Relaxed structures from a DFT study of Si on In's site at the In core of the 30° Shockley partial in InP (F-43m)

They can include metastable forms and reference structures, such as a clean host or a free molecule. Learned potentials proposed many of the starting structures, and made any amorphous part.

The defect in the dipole's cell (In287P288Si, charge -1), relaxed in r2SCAN:
576
Lattice="22.3452 -20.4671 0.9988 21.172 20.4671 -0.9253 0 0 16.707" pbc="T T T"
P 13.005 9.795 -0.404
P 27.514 9.776 -0.254
In 15.429 10.646 -0.282
In 29.914 10.629 -0.344
P 15.457 13.215 -0.265
P 17.894 6.388 -0.227
P 25.143 6.372 -0.192
In 20.311 7.227 -0.189
In 27.545 7.224 -0.246
P 20.284 9.783 -0.207
In 22.697 10.628 -0.2
P 22.699 13.185 -0.162
In 17.887 14.047 -0.176
In 25.105 14.035 -0.197
In 25.212 3.818 -0.126
P 17.96 16.606 -0.085
P 25.131 16.59 -0.113
In 20.384 17.473 -0.059
In 15.859 0.439 0.037
In 22.951 0.413 0.025
P 13.522 -0.484 0.142
In 27.995 -2.98 0.244
In 13.55 -3.037 0.294
P 30.531 -7.218 0.394
P 32.989 -3.731 0.387
In 11.179 -6.571 0.484
In 32.949 -6.318 0.489
P 11.227 -4.056 0.495
P 8.742 -7.296 0.619
In 6.349 -3.008 0.74
In 35.43 -2.927 0.864
P 6.39 -0.445 0.872
In 4.056 0.469 0.99
P 42.928 -0.433 1.087
In 40.525 0.425 1.139
P 4.404 3.003 1.243
P 35.662 -0.407 1.307
In 6.859 3.832 1.306
P 6.92 6.391 1.419
In 35.925 3.879 1.527
P 9.971 -0.641 1.643
P 35.97 6.43 1.561
In 9.36 7.207 1.616
P 11.89 2.921 1.718
P 33.521 3.123 1.69
In 31.148 7.271 1.702
P 31.136 9.817 1.728
In 11.793 10.674 1.666
In 14.3 3.823 1.846
P 14.242 6.383 1.764
P 28.763 6.383 1.832
In 16.665 7.231 1.849
P 16.65 9.792 1.816
In 26.311 10.627 1.843
In 28.825 3.825 1.9
P 21.525 6.377 1.907
In 23.935 7.223 1.898
P 23.904 9.779 1.886
In 19.071 10.633 1.879
P 19.09 13.193 1.915
P 26.306 13.182 1.878
In 21.505 14.046 1.934
P 31.276 -0.452 1.995
P 19.187 2.975 1.958
P 26.429 2.969 1.964
In 21.597 3.821 1.974
P 21.565 16.604 2.025
In 23.977 17.469 2
P 24.187 -0.441 2.114
In 12.244 0.41 2.145
In 19.355 0.426 2.136
In 26.585 0.418 2.083
In 21.927 -16.621 2.246
P 16.955 -0.429 2.186
P 19.516 -17.485 2.292
P 22 -14.063 2.332
In 24.418 -13.212 2.339
In 21.996 -6.393 2.339
P 21.931 -3.838 2.263
In 17.105 -2.982 2.298
In 24.343 -2.993 2.272
In 33.534 0.648 2.275
In 17.199 -13.193 2.4
P 24.442 -10.652 2.37
P 17.202 -10.641 2.426
In 19.611 -9.794 2.375
In 26.865 -9.808 2.416
P 19.585 -7.239 2.357
P 26.856 -7.247 2.385
In 14.756 -6.408 2.446
P 14.713 -3.853 2.407
P 29.234 -3.837 2.361
In 31.653 -2.953 2.407
In 29.277 -6.396 2.463
In 9.964 -3.104 2.481
P 31.725 -10.681 2.56
In 12.377 -9.823 2.566
P 12.36 -7.274 2.608
P 34.163 -7.214 2.603
In 7.536 -6.442 2.716
In 36.6 -6.406 2.828
P 7.561 -3.891 2.779
In 7.819 0.426 2.808
P 36.668 -3.847 2.924
In 39.113 -3.013 3.019
P 2.965 -0.438 3.096
In 0.575 0.436 3.146
P 39.393 -0.466 3.242
In 37.013 0.368 3.358
P 8.13 2.927 3.378
P 37.103 2.954 3.576
In 10.59 3.722 3.748
P 10.581 6.309 3.727
In 34.777 7.271 3.663
In 32.385 3.983 3.808
P 32.35 6.51 3.798
In 12.997 7.211 3.834
P 13.004 9.787 3.773
In 29.929 10.65 3.829
In 27.556 7.236 3.921
P 27.527 9.79 3.921
In 15.431 10.629 3.901
P 15.46 13.193 3.925
P 15.526 2.97 3.972
P 30.042 2.969 3.974
In 17.95 3.82 4.028
In 25.219 3.823 4.045
P 17.885 6.379 3.952
P 25.154 6.378 3.983
In 20.303 7.225 3.988
P 20.284 9.784 3.97
In 22.698 10.635 3.976
P 22.712 13.195 4.014
In 17.884 14.035 4.01
In 25.123 14.053 3.98
In 30.138 0.393 4.128
P 22.82 2.97 4.069
P 17.951 16.593 4.112
P 25.187 16.614 4.063
In 20.371 17.46 4.127
P 20.594 -0.436 4.213
P 27.749 -0.45 4.208
In 15.662 0.424 4.236
In 22.988 0.419 4.198
P 23.124 -17.474 4.331
In 25.548 -16.614 4.338
In 20.723 -2.988 4.347
In 18.319 -16.626 4.394
P 25.625 -14.056 4.432
In 20.8 -13.208 4.428
P 23.208 -7.243 4.435
In 18.382 -6.394 4.448
P 18.322 -3.841 4.38
P 25.565 -3.846 4.38
In 27.982 -2.995 4.422
P 13.224 -0.438 4.368
P 18.391 -14.065 4.473
In 28.053 -13.211 4.499
P 20.813 -10.649 4.461
P 28.089 -10.646 4.516
In 16.006 -9.798 4.525
In 23.228 -9.8 4.456
P 15.979 -7.249 4.518
In 25.627 -6.403 4.462
P 32.992 -3.727 4.55
In 13.48 -2.987 4.473
P 13.606 -10.656 4.622
In 30.518 -9.798 4.629
P 30.533 -7.221 4.568
In 11.116 -6.36 4.669
In 32.952 -6.315 4.663
P 11.062 -3.771 4.689
P 8.736 -7.265 4.795
In 6.433 -3.003 4.91
In 35.461 -2.975 5.015
P 6.726 -0.443 5.002
In 4.281 0.427 5.138
In 33.601 0.655 5.094
P 42.901 -0.448 5.291
In 40.525 0.43 5.364
P 4.436 2.982 5.412
P 35.842 -0.472 5.474
In 6.879 3.814 5.462
P 6.929 6.379 5.583
In 35.96 3.903 5.67
P 35.984 6.447 5.738
In 9.363 7.204 5.785
In 11.792 10.669 5.84
P 11.84 2.883 5.925
P 33.576 3.099 5.867
P 14.228 6.361 5.946
In 31.139 7.298 5.9
P 31.133 9.837 5.914
In 14.27 3.793 6.036
In 28.817 3.834 6.035
P 28.76 6.391 6.006
In 16.654 7.219 6.029
P 16.646 9.782 6.003
In 26.31 10.624 6.016
P 19.19 2.976 6.129
P 26.426 2.971 6.14
In 21.599 3.822 6.145
P 21.526 6.377 6.08
In 23.935 7.223 6.068
P 23.903 9.778 6.06
In 19.068 10.627 6.058
P 19.092 13.188 6.098
P 26.3 13.176 6.058
In 21.508 14.044 6.11
P 31.492 -0.371 6.217
P 21.57 16.603 6.201
In 23.982 17.478 6.163
P 16.973 -0.436 6.283
P 24.171 -0.443 6.313
In 19.368 0.426 6.273
In 26.561 0.419 6.285
In 21.929 -16.614 6.428
P 19.519 -17.479 6.47
P 22.002 -14.056 6.512
In 24.417 -13.199 6.519
P 24.446 -10.641 6.547
P 19.585 -7.235 6.542
In 21.997 -6.392 6.521
P 14.713 -3.858 6.534
P 21.93 -3.837 6.451
P 29.26 -3.816 6.53
In 17.104 -2.987 6.455
In 24.342 -2.995 6.454
In 17.216 -13.185 6.572
P 17.208 -10.634 6.61
In 19.616 -9.79 6.556
In 26.869 -9.798 6.596
P 26.866 -7.235 6.561
In 14.762 -6.41 6.604
In 29.29 -6.382 6.635
In 31.676 -2.906 6.567
In 12.098 0.397 6.563
P 31.725 -10.685 6.736
In 12.378 -9.821 6.7
P 12.363 -7.276 6.698
P 34.16 -7.219 6.778
In 7.532 -6.459 6.908
In 9.929 -3.1 6.917
In 36.599 -6.42 7.012
P 7.531 -3.912 7
P 36.661 -3.86 7.111
In 39.1 -3.008 7.207
P 2.994 -0.426 7.199
In 7.679 0.446 7.232
In 0.598 0.436 7.293
P 39.352 -0.455 7.456
In 36.99 0.458 7.537
P 8.086 2.966 7.579
P 9.929 -0.631 7.746
P 37.119 3.006 7.746
In 34.771 7.294 7.831
In 10.56 3.744 7.941
In 32.358 3.932 7.929
P 10.572 6.326 7.907
P 32.361 6.47 7.969
In 12.994 7.218 8.011
P 13.003 9.794 7.951
In 29.915 10.63 8.021
P 15.556 2.973 8.145
P 30.008 3.008 8.145
P 17.893 6.388 8.128
In 27.544 7.229 8.097
P 20.284 9.782 8.149
P 27.514 9.78 8.098
In 15.43 10.638 8.085
P 15.457 13.206 8.118
In 30.182 0.462 8.24
P 22.809 2.967 8.246
In 17.966 3.835 8.201
In 25.208 3.822 8.218
P 25.143 6.375 8.16
In 20.311 7.226 8.163
In 22.697 10.628 8.152
P 22.701 13.184 8.193
In 17.886 14.044 8.189
In 25.106 14.035 8.157
P 25.132 16.589 8.242
P 17.955 16.605 8.293
In 20.383 17.47 8.306
P 20.547 -0.431 8.398
P 27.807 -0.437 8.373
In 15.858 0.44 8.39
In 22.952 0.415 8.386
P 23.131 -17.475 8.506
In 25.557 -16.616 8.502
In 20.707 -2.983 8.526
P 13.521 -0.483 8.495
In 18.352 -16.612 8.578
P 25.628 -14.057 8.601
In 20.808 -13.201 8.609
P 20.821 -10.644 8.64
In 23.235 -9.795 8.636
P 23.219 -7.238 8.613
In 18.368 -6.387 8.627
In 25.637 -6.394 8.638
P 18.3 -3.832 8.559
P 25.581 -3.836 8.556
In 13.55 -3.036 8.648
In 28.001 -2.989 8.59
P 18.398 -14.056 8.652
In 28.059 -13.223 8.668
P 28.088 -10.655 8.691
In 15.991 -9.79 8.702
P 15.96 -7.237 8.699
P 30.524 -7.227 8.745
P 32.965 -3.749 8.721
P 13.579 -10.623 8.799
In 30.515 -9.805 8.806
In 11.18 -6.569 8.84
In 32.944 -6.338 8.84
P 11.227 -4.055 8.85
P 8.743 -7.295 8.978
In 6.35 -3.009 9.094
In 35.413 -3.013 9.183
P 6.392 -0.446 9.23
In 4.06 0.469 9.352
P 42.933 -0.436 9.47
P 35.704 -0.458 9.566
In 40.535 0.427 9.555
P 4.404 3.004 9.601
In 6.859 3.833 9.661
P 6.92 6.392 9.774
In 33.536 0.665 9.941
In 35.987 3.915 9.85
P 35.973 6.452 9.906
P 9.973 -0.64 9.994
P 33.564 3.143 10.035
In 9.36 7.208 9.972
In 11.794 10.675 10.021
P 11.89 2.922 10.072
P 14.242 6.384 10.118
In 31.155 7.262 10.082
P 31.139 9.809 10.095
In 14.3 3.824 10.2
In 28.793 3.855 10.226
P 28.757 6.403 10.184
In 16.665 7.23 10.206
In 23.932 7.225 10.248
P 16.652 9.791 10.18
P 23.904 9.78 10.238
In 19.073 10.632 10.236
In 26.31 10.628 10.195
P 26.307 13.182 10.231
P 19.184 2.975 10.31
P 26.416 2.97 10.312
In 21.594 3.822 10.325
P 21.524 6.377 10.259
P 19.093 13.191 10.274
In 21.508 14.043 10.291
P 31.367 -0.436 10.399
P 21.568 16.601 10.385
In 23.98 17.468 10.357
P 16.951 -0.43 10.539
P 24.196 -0.439 10.474
In 12.244 0.411 10.498
In 19.35 0.425 10.489
In 26.595 0.42 10.454
In 21.935 -16.618 10.609
P 21.936 -3.835 10.619
In 24.349 -2.991 10.629
P 19.521 -17.482 10.662
P 22.002 -14.06 10.692
In 17.212 -13.185 10.749
In 24.421 -13.208 10.696
P 24.446 -10.647 10.726
In 19.615 -9.79 10.729
P 19.588 -7.236 10.711
P 26.862 -7.238 10.74
In 22 -6.39 10.694
P 29.246 -3.821 10.714
In 17.104 -2.983 10.653
P 17.205 -10.636 10.779
In 26.868 -9.802 10.771
In 14.755 -6.409 10.802
In 29.284 -6.388 10.815
P 14.711 -3.854 10.761
In 9.965 -3.103 10.835
In 31.678 -2.982 10.77
P 31.725 -10.679 10.917
In 12.377 -9.825 10.923
P 12.36 -7.277 10.964
P 34.159 -7.21 10.961
In 7.536 -6.44 11.072
P 7.562 -3.89 11.133
In 36.587 -6.379 11.197
In 7.825 0.428 11.162
P 36.623 -3.804 11.309
In 39.079 -2.996 11.378
P 2.968 -0.439 11.458
In 0.581 0.436 11.519
P 39.253 -0.435 11.609
In 36.858 0.451 11.739
P 8.133 2.929 11.732
P 37.083 3.002 11.941
In 34.77 7.249 12.023
In 10.592 3.724 12.102
P 10.583 6.312 12.081
P 13.005 9.792 12.128
In 32.355 3.873 12.181
P 32.363 6.42 12.157
In 12.999 7.215 12.189
In 29.927 10.652 12.187
P 15.526 2.97 12.326
P 29.983 3.008 12.317
P 17.886 6.376 12.306
P 25.147 6.381 12.335
In 20.304 7.222 12.342
In 27.546 7.241 12.278
P 20.287 9.781 12.325
P 27.524 9.794 12.275
In 15.428 10.644 12.257
In 22.699 10.633 12.33
P 15.454 13.213 12.284
In 25.125 14.051 12.334
P 22.814 2.969 12.421
In 17.951 3.817 12.383
In 25.211 3.828 12.396
P 22.716 13.192 12.368
In 17.881 14.047 12.361
P 25.192 16.612 12.417
In 22.979 0.418 12.548
In 30.197 0.475 12.495
P 17.939 16.607 12.459
In 20.363 17.463 12.478
P 20.587 -0.44 12.564
P 27.813 -0.43 12.561
In 15.66 0.424 12.59
P 23.127 -17.474 12.694
In 25.55 -16.611 12.696
P 18.32 -3.846 12.734
P 25.582 -3.834 12.735
In 20.721 -2.992 12.701
P 13.222 -0.439 12.721
In 18.325 -16.617 12.76
P 18.383 -14.06 12.831
P 25.626 -14.053 12.788
In 20.796 -13.204 12.786
P 20.813 -10.646 12.816
In 23.23 -9.795 12.811
P 23.216 -7.237 12.79
In 18.378 -6.4 12.803
In 25.636 -6.393 12.819
In 13.479 -2.987 12.827
In 28.001 -2.978 12.781
In 28.053 -13.207 12.854
P 28.089 -10.642 12.871
In 15.999 -9.81 12.881
P 15.975 -7.259 12.873
P 30.527 -7.216 12.925
P 32.965 -3.736 12.923
P 13.599 -10.677 12.977
In 30.516 -9.794 12.985
In 11.116 -6.362 13.025
In 32.947 -6.325 13.026
P 11.062 -3.773 13.044
P 8.736 -7.265 13.151
In 6.436 -3.001 13.263
In 35.38 -2.877 13.387
P 6.734 -0.442 13.355
In 4.291 0.428 13.492
P 42.854 -0.441 13.637
In 40.464 0.431 13.712
P 35.44 -0.288 13.789
P 4.442 2.983 13.766
In 6.883 3.818 13.816
P 6.932 6.382 13.937
In 35.891 3.834 14.067
P 35.941 6.389 14.102
In 9.365 7.21 14.139
P 33.514 2.873 14.224
In 31.146 7.273 14.244
In 11.796 10.677 14.196
P 11.842 2.884 14.279
P 14.23 6.361 14.299
P 16.648 9.784 14.35
P 31.134 9.816 14.26
In 14.272 3.794 14.39
In 28.793 3.847 14.422
P 21.526 6.375 14.435
P 28.754 6.398 14.36
In 16.655 7.219 14.381
In 23.934 7.222 14.426
P 23.902 9.776 14.415
In 19.07 10.629 14.409
In 26.309 10.622 14.373
P 19.094 13.19 14.443
P 26.3 13.174 14.414
P 31.58 -0.285 14.538
P 19.191 2.974 14.483
P 26.41 2.969 14.489
In 21.6 3.82 14.501
In 21.509 14.045 14.46
P 21.572 16.604 14.545
In 23.984 17.478 14.512
P 16.97 -0.439 14.636
In 19.364 0.424 14.626
In 26.557 0.417 14.621
P 24.167 -0.445 14.654
P 19.507 -17.481 14.833
In 21.921 -16.612 14.785
P 21.929 -3.842 14.803
In 17.102 -2.991 14.808
In 24.341 -2.996 14.807
P 21.998 -14.055 14.867
In 17.179 -13.22 14.933
In 24.416 -13.194 14.873
P 24.45 -10.634 14.901
In 19.601 -9.805 14.91
P 19.579 -7.248 14.895
P 26.881 -7.218 14.917
In 21.992 -6.399 14.874
P 14.711 -3.863 14.887
P 29.289 -3.771 14.894
In 12.099 0.397 14.917
P 17.191 -10.662 14.965
In 26.875 -9.785 14.951
In 14.759 -6.416 14.958
In 29.306 -6.35 14.995
In 31.715 -2.865 14.962
Si 33.639 0.687 14.975
P 31.728 -10.678 15.089
In 12.376 -9.832 15.056
P 12.361 -7.285 15.051
P 34.162 -7.211 15.137
In 7.53 -6.456 15.261
In 9.929 -3.099 15.271
In 36.586 -6.361 15.355
P 7.531 -3.91 15.353
P 36.629 -3.788 15.453
P 2.99 -0.426 15.541
In 39.085 -2.986 15.552
In 0.592 0.436 15.625
In 7.682 0.448 15.586
P 39.238 -0.43 15.779
In 36.82 0.432 15.891
P 8.088 2.967 15.932
P 9.93 -0.631 16.102
P 37.082 2.982 16.126
In 34.759 7.275 16.201
In 10.562 3.745 16.294
In 32.368 3.887 16.297
P 10.574 6.327 16.259
P 32.355 6.435 16.307
In 12.995 7.219 16.364
P 15.557 2.973 16.499
P 29.999 2.993 16.496
In 30.177 0.443 16.584
P 22.811 2.965 16.602
In 17.968 3.834 16.555
P 20.546 -0.434 16.748
P 27.789 -0.435 16.701
P 23.132 -17.476 16.854
In 18.311 -16.624 16.932
In 25.557 -16.614 16.852
P 18.298 -3.836 16.911
P 25.579 -3.838 16.908
In 20.704 -2.986 16.877
P 18.382 -14.067 17.008
P 25.629 -14.056 16.952
In 20.793 -13.208 16.962
In 28.06 -13.22 17.019
P 20.815 -10.65 16.992
P 28.091 -10.652 17.043
In 23.23 -9.799 16.988
P 23.216 -7.241 16.965
In 18.364 -6.392 16.98
In 25.634 -6.396 16.992
In 15.985 -9.8 17.057
P 15.957 -7.245 17.051
P 13.575 -10.639 17.153
In 30.517 -9.797 17.158
